Relaxed structures: Fm-3m NaH(100) on F-43m InSb(110)

8 cells of NaH(100) on 3 of InSb(110), with [011] along [001]; the film is strained by +2.9% and −3.0% in the plane and +0.1% along its normal. The learned potential PET-MAD placed the film on the substrate, for up to three pairs of terminations. DFT then relaxed up to 6 Å on each side of the interface, with the rest of the substrate held and the rest of the film rigid, and the same atoms of each slab alone.

The interface (64 H, 30 In, 64 Na and 30 Sb atoms), relaxed in r2SCAN+rVV10:
188
Lattice="0 6.5275 0 -13.847 0 0 0 0 53.76" pbc="T T F"
Sb -9.231 5.098 6.534
Sb -4.616 5.098 6.534
Sb 0 5.098 6.534
In -11.542 3.734 7.351
In -6.926 3.734 7.351
In -2.311 3.734 7.351
In -13.841 6.472 9.035
In -9.225 6.472 9.035
In -4.609 6.472 9.035
Sb -11.533 1.583 9.129
Sb -6.917 1.583 9.129
Sb -2.302 1.583 9.129
In -11.539 3.264 11.404
In -6.923 3.264 11.404
In -2.308 3.264 11.404
Sb -9.231 4.896 11.404
Sb -4.616 4.896 11.404
Sb 0 4.896 11.404
In -9.231 0 13.712
In -4.616 0 13.712
In 0 0 13.712
Sb -11.539 1.632 13.712
Sb -6.923 1.632 13.712
Sb -2.308 1.632 13.712
In -11.539 3.264 16.019
In -6.923 3.264 16.019
In -2.308 3.264 16.019
Sb -9.231 4.896 16.019
Sb -4.616 4.896 16.019
Sb 0 4.896 16.019
In -9.231 0 18.327
In -4.616 0 18.327
In 0 0 18.327
Sb -11.539 1.632 18.327
Sb -6.923 1.632 18.327
Sb -2.308 1.632 18.327
In -11.539 3.264 20.635
In -6.923 3.264 20.635
In -2.308 3.264 20.635
Sb -9.231 4.896 20.635
Sb -4.616 4.896 20.635
Sb 0 4.896 20.635
In -9.231 0 22.943
In -4.616 0 22.943
In 0 0 22.943
Sb -11.539 1.632 22.943
Sb -6.923 1.632 22.943
Sb -2.308 1.632 22.943
In -6.934 3.268 25.207
Sb -0.01 4.801 25.21
In -11.468 3.24 25.253
In -2.391 3.228 25.266
Sb -9.216 4.922 25.273
Sb -4.643 4.915 25.268
In -0.007 0.44 26.959
In -4.675 0.142 27.482
In -9.192 0.154 27.488
Sb -6.929 1.837 27.575
Sb -11.52 1.813 27.676
Sb -2.342 1.804 27.697
H -9.06 5.792 29.191
H -4.825 5.773 29.166
Na -7.039 3.857 29.966
Na -10.759 3.917 30.189
Na -3.308 3.92 30.201
Na -7.047 1.021 30.507
Na -0.119 0.826 30.616
Na -10.718 0.863 30.594
Na -3.349 0.858 30.599
Na -0.12 4.005 30.633
H -1.814 5.649 30.634
H -12.245 5.651 30.61
H -8.879 2.469 30.65
H -5.182 2.462 30.666
H -12.334 2.424 30.916
H -1.753 2.424 30.939
H -7.039 0.728 32.803
H -7.037 4.14 32.817
Na -8.819 2.478 32.908
Na -5.25 2.475 32.912
H -10.432 0.749 32.968
H -3.64 0.745 32.979
H -10.457 4.096 33.028
H -3.616 4.097 33.037
Na -12.241 5.658 32.979
Na -1.831 5.657 32.986
H -0.109 0.751 33.079
Na -12.258 2.438 33.07
Na -1.818 2.437 33.08
H -0.11 4.074 33.095
Na -8.796 5.67 33.091
Na -5.276 5.671 33.094
Na -10.498 0.794 35.411
Na -7.036 0.794 35.411
Na -3.574 0.794 35.411
Na -0.112 0.794 35.411
H -12.229 2.426 35.411
H -8.767 2.426 35.411
H -5.305 2.426 35.411
H -1.843 2.426 35.411
Na -10.498 4.058 35.411
Na -7.036 4.058 35.411
Na -3.574 4.058 35.411
Na -0.112 4.058 35.411
H -12.229 5.69 35.411
H -8.767 5.69 35.411
H -5.305 5.69 35.411
H -1.843 5.69 35.411
H -10.498 0.794 37.791
H -7.036 0.794 37.791
H -3.574 0.794 37.791
H -0.112 0.794 37.791
Na -12.229 2.426 37.791
Na -8.767 2.426 37.791
Na -5.305 2.426 37.791
Na -1.843 2.426 37.791
H -10.498 4.058 37.791
H -7.036 4.058 37.791
H -3.574 4.058 37.791
H -0.112 4.058 37.791
Na -12.229 5.69 37.791
Na -8.767 5.69 37.791
Na -5.305 5.69 37.791
Na -1.843 5.69 37.791
Na -10.498 0.794 40.172
Na -7.036 0.794 40.172
Na -3.574 0.794 40.172
Na -0.112 0.794 40.172
H -12.229 2.426 40.172
H -8.767 2.426 40.172
H -5.305 2.426 40.172
H -1.843 2.426 40.172
Na -10.498 4.058 40.172
Na -7.036 4.058 40.172
Na -3.574 4.058 40.172
Na -0.112 4.058 40.172
H -12.229 5.69 40.172
H -8.767 5.69 40.172
H -5.305 5.69 40.172
H -1.843 5.69 40.172
H -10.498 0.794 42.552
H -7.036 0.794 42.552
H -3.574 0.794 42.552
H -0.112 0.794 42.552
Na -12.229 2.426 42.552
Na -8.767 2.426 42.552
Na -5.305 2.426 42.552
Na -1.843 2.426 42.552
H -10.498 4.058 42.552
H -7.036 4.058 42.552
H -3.574 4.058 42.552
H -0.112 4.058 42.552
Na -12.229 5.69 42.552
Na -8.767 5.69 42.552
Na -5.305 5.69 42.552
Na -1.843 5.69 42.552
Na -10.488 0.801 44.924
Na -7.026 0.801 44.924
Na -3.564 0.801 44.924
Na -0.103 0.801 44.924
H -12.225 2.435 44.919
H -8.763 2.435 44.919
H -5.301 2.435 44.919
H -1.839 2.435 44.919
Na -10.488 4.065 44.924
Na -7.026 4.065 44.924
Na -3.564 4.065 44.924
Na -0.103 4.065 44.924
H -12.225 5.698 44.919
H -8.763 5.698 44.919
H -5.301 5.698 44.919
H -1.839 5.698 44.919
H -10.498 0.798 47.312
H -7.037 0.798 47.312
H -3.575 0.798 47.312
H -0.113 0.798 47.312
Na -12.226 2.426 47.291
Na -8.764 2.426 47.291
Na -5.302 2.426 47.291
Na -1.841 2.426 47.291
H -10.498 4.062 47.312
H -7.037 4.062 47.312
H -3.575 4.062 47.312
H -0.113 4.062 47.312
Na -12.226 5.69 47.291
Na -8.764 5.69 47.291
Na -5.302 5.69 47.291
Na -1.841 5.69 47.291

The strained slab of Fm-3m NaH(100) alone (64 H and 64 Na atoms), relaxed in r2SCAN+rVV10:
128
Lattice="0 6.5275 0 -13.847 0 0 0 0 30.24" pbc="T T F"
Na -10.496 0.794 6.819
Na -7.03 0.793 6.813
Na -3.565 0.794 6.82
Na -0.106 0.791 6.814
H -12.228 2.428 6.796
H -8.766 2.429 6.798
H -5.304 2.43 6.798
H -1.843 2.428 6.797
Na -10.491 4.058 6.809
Na -7.031 4.054 6.814
Na -3.571 4.058 6.81
Na -0.108 4.054 6.819
H -12.228 5.692 6.8
H -8.765 5.694 6.795
H -5.302 5.689 6.799
H -1.842 5.692 6.801
H -10.499 0.796 9.188
H -7.036 0.796 9.187
H -3.574 0.795 9.188
H -0.113 0.796 9.188
Na -12.228 2.422 9.186
Na -8.766 2.421 9.183
Na -5.304 2.422 9.183
Na -1.843 2.421 9.186
H -10.498 4.059 9.187
H -7.036 4.058 9.19
H -3.575 4.059 9.187
H -0.113 4.058 9.189
Na -12.226 5.684 9.184
Na -8.765 5.681 9.181
Na -5.305 5.682 9.184
Na -1.843 5.683 9.184
Na -10.498 0.79 11.544
Na -7.036 0.79 11.544
Na -3.574 0.79 11.544
Na -0.112 0.79 11.544
H -12.229 2.422 11.544
H -8.767 2.422 11.544
H -5.305 2.422 11.544
H -1.843 2.422 11.544
Na -10.498 4.054 11.544
Na -7.036 4.054 11.544
Na -3.574 4.054 11.544
Na -0.112 4.054 11.544
H -12.229 5.686 11.544
H -8.767 5.686 11.544
H -5.305 5.686 11.544
H -1.843 5.686 11.544
H -10.498 0.79 13.925
H -7.036 0.79 13.925
H -3.574 0.79 13.925
H -0.112 0.79 13.925
Na -12.229 2.422 13.925
Na -8.767 2.422 13.925
Na -5.305 2.422 13.925
Na -1.843 2.422 13.925
H -10.498 4.054 13.925
H -7.036 4.054 13.925
H -3.574 4.054 13.925
H -0.112 4.054 13.925
Na -12.229 5.686 13.925
Na -8.767 5.686 13.925
Na -5.305 5.686 13.925
Na -1.843 5.686 13.925
Na -10.498 0.79 16.305
Na -7.036 0.79 16.305
Na -3.574 0.79 16.305
Na -0.112 0.79 16.305
H -12.229 2.422 16.305
H -8.767 2.422 16.305
H -5.305 2.422 16.305
H -1.843 2.422 16.305
Na -10.498 4.054 16.305
Na -7.036 4.054 16.305
Na -3.574 4.054 16.305
Na -0.112 4.054 16.305
H -12.229 5.686 16.305
H -8.767 5.686 16.305
H -5.305 5.686 16.305
H -1.843 5.686 16.305
H -10.498 0.79 18.686
H -7.036 0.79 18.686
H -3.574 0.79 18.686
H -0.112 0.79 18.686
Na -12.229 2.422 18.686
Na -8.767 2.422 18.686
Na -5.305 2.422 18.686
Na -1.843 2.422 18.686
H -10.498 4.054 18.686
H -7.036 4.054 18.686
H -3.574 4.054 18.686
H -0.112 4.054 18.686
Na -12.229 5.686 18.686
Na -8.767 5.686 18.686
Na -5.305 5.686 18.686
Na -1.843 5.686 18.686
Na -10.488 0.797 21.058
Na -7.026 0.797 21.058
Na -3.564 0.797 21.058
Na -0.103 0.797 21.058
H -12.225 2.43 21.052
H -8.763 2.43 21.052
H -5.301 2.43 21.052
H -1.839 2.43 21.052
Na -10.488 4.06 21.058
Na -7.026 4.06 21.058
Na -3.564 4.06 21.058
Na -0.103 4.06 21.058
H -12.225 5.694 21.052
H -8.763 5.694 21.052
H -5.301 5.694 21.052
H -1.839 5.694 21.052
H -10.498 0.794 23.445
H -7.037 0.794 23.445
H -3.575 0.794 23.445
H -0.113 0.794 23.445
Na -12.226 2.422 23.425
Na -8.764 2.422 23.425
Na -5.302 2.422 23.425
Na -1.841 2.422 23.425
H -10.498 4.058 23.445
H -7.037 4.058 23.445
H -3.575 4.058 23.445
H -0.113 4.058 23.445
Na -12.226 5.685 23.425
Na -8.764 5.685 23.425
Na -5.302 5.685 23.425
Na -1.841 5.685 23.425
